Relaxed structures from a DFT study of these cases:
- the reaction Al(py)* + pyridine(g) → Al(py)2* (py = pyridine) at a top Al atom (originally bonded to 5 F) on α-AlF3(01-12) at its fivefold site
- the reaction Al(py)2* + 3 F* → Al vacancy + AlF3(py)2(g) (py = pyridine) at a top Al atom (originally bonded to 5 F) on α-AlF3(01-12) at its fivefold site
- the reaction Al* + 3 F* → Al vacancy + AlF3(g) at a top Al atom (originally bonded to 5 F) on α-AlF3(01-12) at its fivefold site
- the reaction Al* + 3 F* + 2 pyridine(g) → Al vacancy + AlF3(py)2(g) (py = pyridine) at a top Al atom (originally bonded to 5 F) on α-AlF3(01-12) at its fivefold site
- the vacancy left by removing a top Al atom (originally bonded to 5 F) and 3 F on α-AlF3(01-12) at its fivefold site
- the etch reaction AlF3(s) + 2 pyridine(g) → AlF3(py)2(g) (py = pyridine) of bulk AlF3 (R-3c)
- a top Al atom (originally bonded to 5 F) carrying 1 py (py = pyridine) on α-AlF3(01-12) at its fivefold site
- a top Al atom (originally bonded to 5 F) carrying 2 py (py = pyridine) on α-AlF3(01-12) at its fivefold site

They can include metastable forms and reference structures, such as a clean host or a free molecule. Learned potentials proposed many of the starting structures, and made any amorphous part.

A slab (Al48C10F144H10N2), relaxed in r2SCAN+rVV10 with the first 56 atoms held:
214
Lattice="13.872 0 0 0.5614 13.8607 0 0 0 30" pbc="T T F"
F 6.68 0.451 6
F 13.616 0.451 6.001
F 3.353 3.916 6
F 10.285 3.914 6.001
F 6.958 7.379 6.001
F 13.898 7.383 6
F 3.633 10.847 6
F 10.57 10.849 6
F 1.965 0.369 7.363
F 8.901 0.369 7.363
F 3.991 1.794 7.396
F 10.927 1.794 7.397
F 5.574 3.834 7.363
F 12.509 3.834 7.362
F 0.663 5.26 7.395
F 7.6 5.259 7.396
F 2.246 7.3 7.363
F 9.181 7.299 7.362
F 4.272 8.725 7.396
F 11.207 8.725 7.395
F 5.854 10.765 7.363
F 12.791 10.765 7.363
F 0.944 12.19 7.396
F 7.88 12.19 7.396
Al 0.153 0.141 7.579
Al 7.089 0.141 7.579
Al 3.762 3.606 7.579
Al 10.697 3.606 7.58
Al 0.434 7.072 7.579
Al 7.37 7.071 7.579
Al 4.042 10.536 7.579
Al 10.978 10.537 7.579
Al 3.605 0.18 7.966
Al 10.541 0.18 7.967
Al 0.277 3.646 7.966
Al 7.214 3.645 7.967
Al 3.886 7.111 7.966
Al 10.822 7.111 7.965
Al 0.559 10.576 7.966
Al 7.494 10.576 7.966
F 6.93 1.913 8.076
F 13.866 1.913 8.076
F 2.002 3.298 8.083
F 8.938 3.297 8.086
F 3.603 5.378 8.076
F 10.539 5.378 8.075
F 5.611 6.763 8.085
F 12.546 6.763 8.082
F 7.211 8.843 8.075
F 14.147 8.843 8.077
F 2.283 10.227 8.084
F 9.219 10.228 8.083
F 3.883 12.308 8.076
F 10.819 12.308 8.077
F 5.891 13.693 8.084
F 12.827 13.693 8.084
F 4.126 3.334 9.43
F 0.826 6.804 9.419
F 7.744 6.801 9.418
F 4.421 10.266 9.426
F 11.371 10.276 9.41
F 1.104 13.739 9.43
F 8.03 13.732 9.425
F 11.053 3.362 9.45
F 3.293 0.601 9.619
F 10.22 0.579 9.611
F 6.884 4.056 9.62
F 13.881 4.062 9.625
F 3.567 7.539 9.614
F 10.49 7.558 9.596
F 7.172 10.998 9.615
F 14.129 10.997 9.621
F 11.224 5.499 10.841
F 12.687 7.55 10.837
F 5.461 0.585 10.873
F 12.408 0.591 10.872
F 0.698 2.014 10.94
F 7.604 2.011 10.911
F 9.039 4.081 10.857
F 4.269 5.476 10.872
F 5.732 7.521 10.864
F 0.959 8.946 10.901
F 7.875 8.945 10.885
F 2.416 10.988 10.895
F 9.342 10.992 10.855
F 4.559 12.404 10.885
F 11.502 12.415 10.896
F 2.123 4.047 10.962
Al 0.278 0.279 11.145
Al 7.219 0.273 11.139
Al 3.891 3.735 11.142
Al 0.548 7.204 11.129
Al 7.489 7.199 11.128
Al 4.168 10.665 11.14
Al 11.1 10.67 11.116
Al 10.796 3.764 11.248
Al 3.751 0.273 11.348
Al 10.682 0.298 11.343
Al 4.022 7.204 11.341
Al 10.962 7.198 11.304
Al 7.638 10.674 11.346
Al 0.388 3.745 11.389
Al 7.377 3.749 11.367
Al 0.7 10.673 11.359
F 3.515 2.034 11.632
F 10.399 2.02 11.577
F 5.611 3.423 11.626
F 12.547 3.387 11.583
F 7.091 5.512 11.631
F 14.035 5.516 11.623
F 2.27 6.886 11.612
F 9.201 6.897 11.597
F 3.783 8.968 11.624
F 10.712 8.973 11.572
F 5.883 10.35 11.622
F 12.82 10.354 11.616
F 7.384 12.432 11.62
F 14.334 12.436 11.631
F 2.561 13.81 11.624
F 9.488 13.793 11.622
F 10.775 11.114 12.837
F 6.872 0.731 12.877
F 13.84 0.732 12.899
F 10.531 4.15 12.884
F 3.608 4.216 12.877
F 7.137 7.67 12.862
F 14.119 7.65 12.884
F 3.866 11.135 12.884
F 11.411 6.978 12.993
F 11.116 0.088 13.068
F 7.762 3.496 13.117
F 4.413 6.925 13.068
F 1.092 10.398 13.09
F 8.025 10.402 13.078
F 4.71 13.85 13.074
F 0.657 3.534 13.181
F 9.046 0.66 14.331
F 9.314 7.604 14.271
F 11.495 9.058 14.311
F 2.131 0.595 14.413
F 4.325 2.125 14.408
F 5.759 4.108 14.416
F 2.392 7.523 14.403
F 4.536 9.062 14.418
F 8.172 12.533 14.438
Al 0.376 0.397 14.535
Al 7.323 0.412 14.508
Al 4.032 3.864 14.505
F 7.881 5.628 14.535
Al 0.642 7.336 14.529
Al 7.589 7.36 14.491
Al 4.277 10.802 14.525
Al 11.209 10.777 14.468
F 6.023 11.005 14.454
F 12.962 10.979 14.463
F 1.201 12.523 14.458
F 0.909 5.595 14.591
F 11.135 2.181 14.72
Al 11.068 7.302 14.768
Al 3.901 0.385 14.899
Al 10.792 0.412 14.88
Al 7.509 3.861 14.931
F 10.749 5.552 14.895
Al 4.157 7.309 14.896
Al 0.846 10.771 14.933
Al 7.801 10.785 14.917
F 2.412 3.498 15.031
Al 0.62 3.834 15.05
F 11.09 12.432 14.965
F 5.702 0.079 15.113
F 12.617 0.121 15.15
F 12.689 4.061 15.118
F 3.873 5.502 15.139
F 5.96 7.038 15.093
F 12.879 7.04 15.101
F 2.651 10.486 15.114
F 9.597 10.462 15.097
F 4.16 12.444 15.145
F 0.329 2.019 15.217
F 7.206 2.048 15.156
F 0.561 8.969 15.164
F 7.483 8.982 15.155
F 9.246 3.618 15.391
Al 10.989 3.872 15.65
F 10.742 7.802 16.343
F 10.311 0.399 16.491
F 3.601 0.811 16.485
F 7.097 4.216 16.536
F 3.856 7.715 16.487
F 0.582 11.169 16.534
F 7.525 11.186 16.513
F 0.709 4.139 16.714
H 13.222 2.466 17.207
N 11.17 2.682 17.31
N 10.891 5.179 17.313
H 8.822 5.272 17.26
H 12.948 5.182 17.545
H 9.127 2.815 17.625
C 12.339 2.227 17.78
C 9.711 5.612 17.78
C 12.013 5.566 17.938
C 10.06 2.445 18.031
C 9.61 6.432 18.888
C 12.44 1.519 18.964
C 11.991 6.401 19.041
C 10.083 1.758 19.227
H 8.632 6.748 19.227
H 13.411 1.173 19.292
H 12.923 6.693 19.504
C 10.769 6.842 19.528
C 11.293 1.277 19.703
H 9.157 1.592 19.76
H 10.722 7.494 20.391
H 11.341 0.724 20.633
